Relaxed structures from a DFT study of In on Al's site at the threading screw (c-type) dislocation in AlN (P63mc)

They can include metastable forms and reference structures, such as a clean host or a free molecule. Learned potentials proposed many of the starting structures, and made any amorphous part.

The defect in the dipole's cell (Al335InN336, charge +1, net moment 1 μB), relaxed in r2SCAN:
672
Lattice="17.0646 -18.8737 2.4891 20.2065 18.8737 -2.4891 0 0 9.9566" pbc="T T T"
N 26.648 11.677 -1.41
N 17.363 11.706 -1.312
N 15.79 14.423 -1.284
N 20.458 11.7 -1.191
N 23.556 11.693 -1.226
N 18.9 14.417 -1.072
Al 14.227 9.906 -1.013
N 22.009 14.404 -1.034
Al 26.674 9.875 -0.868
Al 15.797 7.232 -0.818
Al 17.346 9.899 -0.756
Al 15.779 12.584 -0.816
N 20.451 17.11 -0.779
Al 25.114 7.19 -0.744
Al 23.564 9.888 -0.684
Al 25.125 12.576 -0.666
Al 17.338 4.51 -0.554
Al 18.894 7.199 -0.642
Al 22.002 7.197 -0.618
Al 20.454 9.892 -0.644
Al 18.901 12.591 -0.604
Al 22.014 12.584 -0.561
Al 20.438 4.506 -0.466
Al 23.546 4.511 -0.523
Al 17.339 15.29 -0.479
Al 20.461 15.278 -0.371
Al 18.881 1.815 -0.233
Al 21.971 1.818 -0.228
N 34.35 1.796 -0.231
N 4.916 4.513 -0.101
Al 1.805 0.886 0.103
Al 4.903 0.887 0.099
N 7.981 4.626 0.102
Al 14.105 -0.922 0.201
Al 26.374 -0.871 0.182
Al 35.957 0.88 0.157
N 31.076 1.747 0.152
N 9.334 2.085 0.179
N 32.82 4.485 0.221
Al 7.944 0.932 0.256
Al 32.778 0.887 0.287
N 9.599 7.222 0.408
Al 15.76 -3.582 0.495
Al 25.051 -3.583 0.517
Al 6.458 3.602 0.487
N 11.065 -4.508 0.605
N 11.158 4.516 0.592
N 11.158 9.913 0.553
N 29.749 -4.447 0.695
Al 11.062 1.504 0.677
N 29.697 4.498 0.673
Al 12.662 -3.532 0.828
Al 7.981 6.36 0.813
N 12.709 7.217 0.766
Al 26.603 -6.317 0.905
Al 28.065 -3.633 0.943
Al 31.303 3.562 0.913
Al 9.449 3.781 0.888
N 28.187 7.187 0.885
N 14.261 9.909 0.889
N 12.87 1.969 1.04
N 26.636 9.874 1.032
N 7.981 -4.49 1.063
N 26.609 4.502 1.125
N 14.278 4.561 1.101
N 15.815 7.218 1.083
N 17.364 9.903 1.142
N 15.818 12.601 1.079
Al 11.131 -6.291 1.184
N 9.564 -1.736 1.231
Al 11.117 6.314 1.172
N 25.08 7.191 1.154
N 23.544 9.896 1.217
N 25.097 12.595 1.236
Al 9.574 -8.999 1.325
Al 29.724 -6.264 1.279
N 31.301 -1.699 1.304
N 17.34 4.478 1.346
Al 29.78 6.285 1.281
N 18.899 7.187 1.258
N 21.991 7.189 1.284
Al 12.673 9.007 1.326
N 20.452 9.898 1.256
N 18.912 12.611 1.295
N 22.004 12.603 1.339
N 4.906 -4.477 1.357
N 28.141 1.827 1.351
N 20.435 4.478 1.435
N 23.529 4.488 1.38
N 17.369 15.324 1.418
Al 9.568 -3.619 1.517
N 6.434 -1.775 1.536
Al 28.224 8.979 1.473
Al 14.229 11.687 1.489
N 20.463 15.307 1.528
Al 8.021 -6.304 1.558
Al 31.247 -3.592 1.645
N 30.019 -0.922 1.586
Al 29.808 0.994 1.618
N 15.761 1.752 1.581
N 25.039 1.806 1.561
Al 12.7 3.688 1.562
Al 28.199 3.685 1.609
Al 14.234 6.35 1.581
Al 26.655 6.31 1.644
Al 15.789 9.008 1.631
N 3.354 -1.769 1.681
N 34.384 -1.734 1.656
N 18.87 1.772 1.669
N 21.972 1.775 1.675
Al 25.107 8.985 1.725
Al 26.658 11.649 1.673
Al 17.332 6.299 1.818
Al 18.897 8.988 1.808
Al 22.003 8.991 1.842
Al 17.354 11.679 1.763
Al 15.82 14.341 1.774
Al 6.475 -3.609 1.924
Al 15.766 3.609 1.917
Al 20.441 6.295 1.916
Al 23.548 6.302 1.865
Al 20.456 11.685 1.885
Al 23.562 11.682 1.852
N 17.293 -0.929 1.991
N 20.414 -0.92 1.98
N 23.524 -0.916 2.016
N 26.548 -0.842 2.03
N 1.801 0.926 2.004
N 4.905 0.932 2.004
Al 25.092 3.63 1.963
Al 18.91 14.379 2.003
Al 22.016 14.377 2.043
Al 3.366 -3.6 2.088
N 14.086 -0.976 2.121
N 7.949 0.944 2.12
N 35.953 0.934 2.052
Al 18.876 3.603 2.076
Al 21.985 3.606 2.088
Al 7.888 -0.883 2.229
Al 10.674 -0.713 2.208
Al 14.129 0.948 2.19
Al 26.554 0.956 2.208
N 32.782 0.997 2.202
N 18.867 -14.375 2.342
N 18.868 -3.611 2.258
N 21.988 -3.607 2.273
Al 4.902 -0.909 2.346
Al 32.85 -0.869 2.336
Al 17.306 0.911 2.337
Al 20.476 17.069 2.301
N 15.739 -14.383 2.439
N 20.429 -6.292 2.44
N 15.748 -3.62 2.39
N 25.116 -3.587 2.423
Al 1.81 -0.907 2.39
Al 35.972 -0.903 2.396
Al 20.419 0.913 2.367
Al 23.52 0.925 2.356
N 10.976 1.004 2.44
N 6.475 3.627 2.393
N 17.312 -11.691 2.522
N 20.426 -11.675 2.491
N 18.872 -8.989 2.524
N 17.315 -6.302 2.494
N 23.551 -6.284 2.54
N 23.525 -11.634 2.611
N 15.762 -9.009 2.637
N 21.982 -8.969 2.558
N 14.194 -11.691 2.7
N 25.106 -8.972 2.743
N 14.206 -6.344 2.694
N 12.635 -3.684 2.733
Al 15.733 -1.769 2.728
Al 18.859 -1.781 2.663
Al 21.971 -1.777 2.677
Al 3.361 1.786 2.685
N 9.554 3.705 2.747
N 8.027 6.336 2.713
N 26.665 -6.279 2.804
N 28.255 -3.62 2.849
Al 25.102 -1.747 2.778
Al 6.44 1.79 2.781
Al 34.425 1.789 2.819
N 31.286 3.661 2.804
Al 17.32 -15.294 2.889
Al 20.425 -15.291 2.864
N 12.641 -9 2.891
Al 20.427 -4.474 2.911
Al 18.878 -12.594 3.041
N 11.078 -11.689 3.004
Al 17.323 -4.48 2.967
Al 23.541 -4.463 2.994
Al 4.911 4.491 2.974
Al 14.211 -15.3 3.061
Al 15.774 -12.599 3.144
Al 21.973 -12.579 3.086
Al 17.333 -9.899 3.15
Al 20.428 -9.882 3.112
Al 18.88 -7.183 3.073
Al 21.978 -7.167 3.1
N 11.084 -6.308 3.085
In 28.493 -1.489 3.068
Al 9.494 1.858 3.05
N 11.159 6.289 3.073
Al 23.518 -9.857 3.228
N 9.535 -8.997 3.223
Al 15.788 -7.209 3.196
N 29.793 -6.259 3.183
Al 14.239 -4.542 3.178
Al 7.978 4.531 3.232
N 29.745 6.295 3.184
N 12.713 8.983 3.227
Al 14.228 -9.898 3.331
Al 25.08 -7.171 3.282
Al 26.639 -4.459 3.276
Al 12.723 -1.961 3.32
Al 32.893 4.524 3.277
Al 12.67 -12.594 3.39
N 9.426 -3.726 3.386
Al 31.434 1.921 3.36
N 28.195 8.981 3.373
N 14.282 11.671 3.388
Al 26.635 -9.862 3.481
Al 12.679 -7.207 3.482
N 7.96 -6.333 3.459
N 31.352 -3.516 3.544
N 12.669 3.53 3.46
N 28.136 3.704 3.475
N 14.25 6.28 3.476
N 26.622 6.307 3.546
Al 9.566 7.203 3.478
N 15.815 8.979 3.53
Al 11.124 -9.901 3.629
Al 28.191 -7.168 3.594
N 29.7 1.081 3.571
N 25.088 8.985 3.625
Al 11.125 9.895 3.633
N 26.64 11.665 3.574
Al 11.102 -4.518 3.671
Al 11.074 4.505 3.69
N 17.35 6.272 3.717
N 18.914 8.974 3.707
N 22.003 8.983 3.742
N 17.387 11.669 3.659
N 15.877 14.339 3.658
Al 9.569 -7.213 3.843
Al 29.743 -4.495 3.789
N 6.434 -3.576 3.834
N 10.964 -1.369 3.804
N 15.785 3.566 3.808
Al 29.784 4.523 3.774
N 20.448 6.274 3.815
N 23.541 6.276 3.766
N 20.467 11.691 3.786
N 23.556 11.696 3.753
N 25.092 3.574 3.868
Al 12.663 7.196 3.856
N 18.929 14.396 3.902
N 22.02 14.404 3.945
N 3.348 -3.571 3.988
N 18.886 3.575 3.974
N 21.988 3.574 3.986
Al 28.223 7.196 3.957
Al 14.232 9.878 3.972
N 7.909 -0.865 4.076
N 26.59 0.843 4.08
N 14.122 0.868 4.104
Al 28.059 1.952 4.115
Al 26.667 9.872 4.116
Al 7.972 -4.596 4.179
Al 9.29 -2.056 4.209
N 4.889 -0.874 4.245
N 32.897 -0.823 4.222
N 17.307 0.878 4.229
Al 14.196 4.492 4.155
Al 26.642 4.558 4.247
Al 15.778 7.19 4.162
Al 25.101 7.205 4.239
Al 17.351 9.871 4.223
Al 15.816 12.535 4.166
N 20.479 17.106 4.202
N 1.81 -0.875 4.289
N 35.994 -0.865 4.292
N 20.429 0.883 4.265
N 23.537 0.885 4.254
Al 12.456 1.769 4.263
Al 18.889 7.185 4.335
Al 20.454 9.884 4.334
Al 23.56 9.892 4.296
Al 25.125 12.58 4.313
Al 4.91 -4.504 4.435
Al 17.313 4.494 4.422
Al 21.999 7.192 4.362
Al 18.912 12.574 4.374
Al 22.017 12.584 4.418
Al 20.435 4.497 4.512
Al 23.548 4.498 4.457
Al 17.374 15.255 4.501
Al 31.544 -1.973 4.553
N 15.803 -1.825 4.623
N 18.893 -1.809 4.561
N 22.017 -1.806 4.574
N 3.389 1.813 4.585
Al 15.704 1.804 4.601
Al 20.474 15.274 4.609
Al 6.441 -1.807 4.673
N 25.203 -1.799 4.686
Al 34.457 -1.799 4.731
N 6.524 1.813 4.683
Al 18.86 1.808 4.739
Al 25.107 1.801 4.675
N 34.471 1.831 4.712
N 17.315 -15.259 4.788
N 20.429 -15.259 4.765
N 20.447 -4.493 4.812
Al 3.362 -1.807 4.766
Al 21.983 1.809 4.755
N 18.879 -12.576 4.941
N 17.332 -4.508 4.866
N 23.582 -4.486 4.899
N 9.704 1.863 4.908
N 4.942 4.503 4.877
N 14.198 -15.251 4.956
N 15.763 -12.575 5.043
N 21.989 -12.564 4.987
N 17.33 -9.897 5.049
N 20.438 -9.878 5.013
N 18.885 -7.192 4.973
N 22.001 -7.177 5.001
N 23.547 -9.863 5.127
N 15.787 -7.232 5.095
N 14.266 -4.619 5.074
Al 17.345 -0.882 5.061
Al 20.445 -0.882 5.051
Al 23.573 -0.878 5.072
Al 1.837 0.888 5.082
Al 4.945 0.884 5.088
Al 36.024 0.893 5.135
N 8.06 4.522 5.123
Al 17.325 -17.087 5.196
N 14.209 -9.887 5.23
N 25.12 -7.183 5.179
N 26.723 -4.485 5.168
N 12.913 -2.078 5.153
Al 14.304 -0.927 5.227
Al 26.769 -0.902 5.242
Al 8.135 0.926 5.186
N 31.568 2.063 5.155
N 32.899 4.589 5.178
N 12.652 -12.555 5.283
Al 18.888 -3.577 5.336
Al 21.998 -3.575 5.35
N 28.59 -1.706 5.323
Al 18.88 -14.391 5.419
N 26.672 -9.875 5.38
N 12.65 -7.212 5.384
Al 32.987 0.947 5.353
N 9.612 7.202 5.376
Al 15.781 -14.388 5.517
N 11.094 -9.894 5.529
N 28.246 -7.187 5.495
Al 20.435 -6.273 5.518
Al 15.79 -3.596 5.456
Al 25.118 -3.577 5.51
Al 6.483 3.585 5.481
N 11.159 9.888 5.531
Al 17.335 -11.694 5.6
Al 20.429 -11.683 5.568
Al 18.884 -8.983 5.6
Al 21.978 -8.969 5.637
Al 17.339 -6.287 5.567
Al 23.54 -6.27 5.618
N 11.089 -4.509 5.57
Al 29.913 1.341 5.562
N 11.18 4.51 5.584
Al 23.516 -11.662 5.697
Al 15.795 -9.006 5.717
N 9.54 -7.207 5.744
N 29.873 -4.525 5.676
Al 11.185 -1.498 5.655
N 29.762 4.501 5.673
Al 14.236 -11.681 5.776
Al 25.082 -8.976 5.818
Al 14.268 -6.351 5.787
Al 9.582 3.535 5.809
Al 8.02 6.3 5.783
N 12.707 7.199 5.753
Al 26.646 -6.285 5.869
Al 12.799 -3.774 5.862
Al 28.258 -3.613 5.887
N 28.194 7.195 5.858
N 14.264 9.89 5.871
Al 12.681 -8.999 5.97
N 9.376 -1.962 6.021
N 28.132 1.889 5.968
Al 31.437 3.716 5.97
N 14.267 4.492 6.037
N 26.649 9.894 6.015
Al 11.13 -11.68 6.089
Al 11.131 -6.306 6.149
N 7.969 -4.554 6.083
N 26.639 4.517 6.146
N 15.811 7.194 6.057
N 25.091 7.196 6.139
N 17.373 9.88 6.122
N 15.851 12.548 6.064
N 12.681 1.742 6.203
Al 11.115 6.291 6.163
N 18.904 7.181 6.236
N 20.459 9.893 6.235
N 23.551 9.9 6.197
N 25.109 12.606 6.212
Al 9.577 -8.997 6.302
Al 29.752 -6.306 6.284
N 4.907 -4.471 6.335
N 31.502 -1.901 6.345
N 17.342 4.481 6.325
Al 29.784 6.294 6.261
N 21.999 7.185 6.263
Al 12.675 8.991 6.307
N 18.923 12.597 6.275
N 22.013 12.604 6.318
N 20.445 4.476 6.413
N 23.547 4.472 6.356
N 17.384 15.29 6.403
Al 9.547 -3.681 6.543
N 15.811 1.779 6.505
Al 12.679 3.623 6.492
Al 14.229 6.304 6.535
Al 28.231 8.988 6.451
Al 14.237 11.674 6.462
N 20.472 15.304 6.508
Al 8.015 -6.343 6.561
N 34.466 -1.775 6.623
N 6.485 -1.745 6.57
N 25.133 1.749 6.574
N 18.889 1.775 6.639
Al 28.22 3.604 6.553
Al 26.67 6.316 6.637
Al 15.789 8.991 6.605
Al 31.368 -3.728 6.672
N 3.375 -1.765 6.668
N 21.998 1.773 6.654
Al 25.117 8.994 6.705
Al 17.368 11.657 6.745
Al 26.682 11.682 6.651
Al 29.944 -1.035 6.775
Al 17.335 6.298 6.796
Al 23.559 6.294 6.839
Al 18.904 8.981 6.787
Al 22.011 8.989 6.819
Al 23.574 11.688 6.83
Al 15.846 14.293 6.772
Al 6.482 -3.604 6.904
Al 15.774 3.613 6.894
Al 25.116 3.604 6.931
Al 20.448 6.293 6.893
Al 20.466 11.682 6.864
N 17.337 -0.927 6.967
N 20.434 -0.92 6.951
N 23.537 -0.928 6.963
N 1.832 0.927 6.983
N 4.951 0.934 6.983
N 36.007 0.93 7.035
Al 18.884 3.605 7.049
Al 18.921 14.371 6.981
Al 22.027 14.379 7.022
N 17.345 -17.056 7.094
Al 3.374 -3.598 7.071
N 26.683 -0.986 7.129
N 14.296 -0.938 7.091
N 8.157 0.981 7.106
Al 21.996 3.603 7.066
N 18.881 -3.611 7.237
Al 8.12 -0.943 7.176
Al 11.569 0.723 7.182
N 30.117 0.675 7.196
Al 14.356 0.889 7.2
Al 26.74 0.944 7.192
N 32.972 0.911 7.206
N 18.887 -14.372 7.32
N 21.993 -3.612 7.25
Al 4.941 -0.906 7.329
Al 32.939 -0.929 7.316
Al 17.344 0.914 7.309
Al 20.436 0.913 7.34
Al 23.551 0.911 7.319
Al 20.47 17.069 7.277
N 15.774 -14.363 7.416
N 20.433 -6.297 7.418
N 15.771 -3.621 7.362
N 25.108 -3.633 7.405
N 11.272 -0.995 7.415
Al 1.829 -0.906 7.372
Al 36.002 -0.908 7.381
N 6.497 3.624 7.377
N 17.325 -11.684 7.5
N 20.438 -11.68 7.47
N 18.878 -8.991 7.502
N 21.988 -8.985 7.536
N 17.323 -6.304 7.469
N 23.546 -6.303 7.517
N 23.547 -11.673 7.593
N 15.771 -8.997 7.617
Al 18.88 -1.781 7.643
Al 21.97 -1.78 7.648
N 14.218 -11.657 7.677
N 25.1 -9.006 7.715
N 14.222 -6.329 7.688
N 28.18 -3.821 7.74
N 12.693 -3.698 7.721
Al 15.804 -1.785 7.749
Al 25.034 -1.784 7.729
Al 3.388 1.786 7.66
Al 6.512 1.773 7.717
N 9.61 3.69 7.714
N 8.039 6.346 7.676
Al 20.444 -15.292 7.842
N 26.641 -6.367 7.76
Al 34.471 1.78 7.823
N 31.314 3.559 7.849
Al 17.343 -15.288 7.869
N 12.646 -8.988 7.87
Al 17.334 -4.486 7.942
Al 20.429 -4.479 7.89
Al 14.248 -15.271 8.027
Al 18.887 -12.593 8.02
N 11.091 -11.671 7.992
Al 23.522 -4.485 7.981
Al 12.751 -1.851 8.023
Al 4.923 4.484 7.956
Al 15.787 -12.585 8.122
Al 21.983 -12.592 8.068
Al 17.338 -9.895 8.13
Al 20.431 -9.888 8.091
Al 18.883 -7.186 8.052
Al 21.975 -7.181 8.079
N 11.089 -6.282 8.051
Al 27.947 -2.083 8.15
Al 31.304 1.68 8.073
N 11.163 6.312 8.064
Al 23.522 -9.888 8.205
N 9.54 -8.977 8.203
Al 15.797 -7.203 8.184
N 29.785 -6.301 8.182
Al 26.579 -4.587 8.246
Al 14.268 -4.525 8.206
Al 8.006 4.545 8.162
N 29.736 6.24 8.16
N 12.712 9.002 8.206
Al 14.237 -9.879 8.313
Al 25.06 -7.216 8.259
Al 9.521 1.967 8.302
Al 32.894 4.467 8.287
Al 12.704 -12.545 8.378
N 9.578 -3.523 8.441
N 12.819 3.732 8.361
N 14.288 6.34 8.436
N 28.198 8.965 8.351
N 14.259 11.708 8.36
Al 26.633 -9.886 8.457
Al 12.682 -7.195 8.456
N 8 -6.274 8.456
N 31.434 -3.744 8.534
N 29.758 -1.6 8.492
N 28.177 3.457 8.482
N 26.646 6.265 8.533
Al 9.567 7.208 8.462
N 15.817 9.012 8.505
Al 11.127 -9.886 8.612
Al 28.181 -7.199 8.579
Al 11.145 4.522 8.649
N 25.098 8.978 8.603
Al 11.121 9.9 8.61
Al 11.173 -4.499 8.668
Al 29.78 4.442 8.737
N 17.358 6.288 8.698
N 23.543 6.28 8.738
N 18.909 8.99 8.688
N 22.003 8.988 8.72
Al 9.586 -7.193 8.834
Al 29.73 -4.511 8.758
N 6.463 -3.56 8.795
N 11.279 1.377 8.781
N 15.812 3.583 8.804
N 25.072 3.578 8.826
N 20.45 6.282 8.793
Al 12.679 7.217 8.822
N 18.898 3.58 8.949
Al 28.231 7.176 8.943
N 3.364 -3.57 8.969
N 14.334 0.871 9.047
N 21.987 3.582 8.965
Al 8.053 -4.487 9.137
N 8.126 -0.862 9.091
N 26.582 0.871 9.111
Al 9.795 -1.763 9.248
N 4.939 -0.873 9.222
N 32.857 -0.932 9.19
N 17.352 0.88 9.208
N 20.428 0.883 9.239
N 23.508 0.879 9.216
Al 12.954 2.062 9.183
Al 26.664 4.487 9.191
Al 14.275 4.602 9.153
Al 31.369 -2.016 9.277
N 1.815 -0.878 9.271
N 35.97 -0.88 9.28
Al 4.939 -4.492 9.411
Al 28.147 1.787 9.436
N 18.841 -1.81 9.544
N 21.926 -1.813 9.547
Al 6.544 -1.799 9.589
N 24.926 -1.836 9.605
N 3.353 1.813 9.56
N 6.442 1.83 9.613
Al 15.803 1.813 9.641
Al 25.054 1.84 9.621
N 20.442 -15.259 9.742
Al 3.388 -1.804 9.736
N 15.714 -1.81 9.651
Al 34.414 -1.819 9.705
N 17.327 -15.26 9.769
N 17.298 -4.503 9.846
N 20.417 -4.5 9.791
N 14.214 -15.264 9.93
N 18.879 -12.575 9.92
N 23.528 -4.51 9.88
N 12.534 -1.859 9.882
Al 29.083 -0.846 9.947
N 15.762 -12.576 10.022
N 21.991 -12.571 9.968
N 17.319 -9.89 10.03
N 20.431 -9.881 9.992
N 18.869 -7.192 9.953
N 21.982 -7.187 9.979
N 27.722 -2.039 9.964
Al 20.387 -0.879 10.035
N 23.538 -9.873 10.103
N 15.758 -7.206 10.082
N 26.61 -4.585 10.143
N 14.182 -4.521 10.097
Al 17.292 -0.878 10.053
Al 23.435 -0.87 10.069
Al 17.349 -17.087 10.178
N 14.2 -9.893 10.213
N 25.089 -7.215 10.159
N 12.648 -12.594 10.278
Al 18.862 -3.579 10.315
Al 21.961 -3.579 10.329
Al 18.887 -14.39 10.398
N 26.667 -9.875 10.36
N 12.633 -7.208 10.354
Al 15.783 -14.391 10.492
Al 20.429 -11.685 10.547
N 11.088 -9.909 10.51
N 28.221 -7.187 10.481
Al 20.421 -6.276 10.497
Al 17.331 -11.692 10.578
Al 18.877 -8.983 10.58
Al 21.972 -8.974 10.614
Al 17.323 -6.282 10.551
Al 23.521 -6.282 10.596
Al 23.519 -11.666 10.668
Al 15.78 -8.995 10.697
N 9.542 -7.204 10.731
Al 14.229 -11.693 10.759
Al 25.071 -8.989 10.799
Al 14.223 -6.3 10.76
Al 12.673 -8.997 10.948
Al 11.119 -11.706 11.063
N 17.297 -17.066 12.079
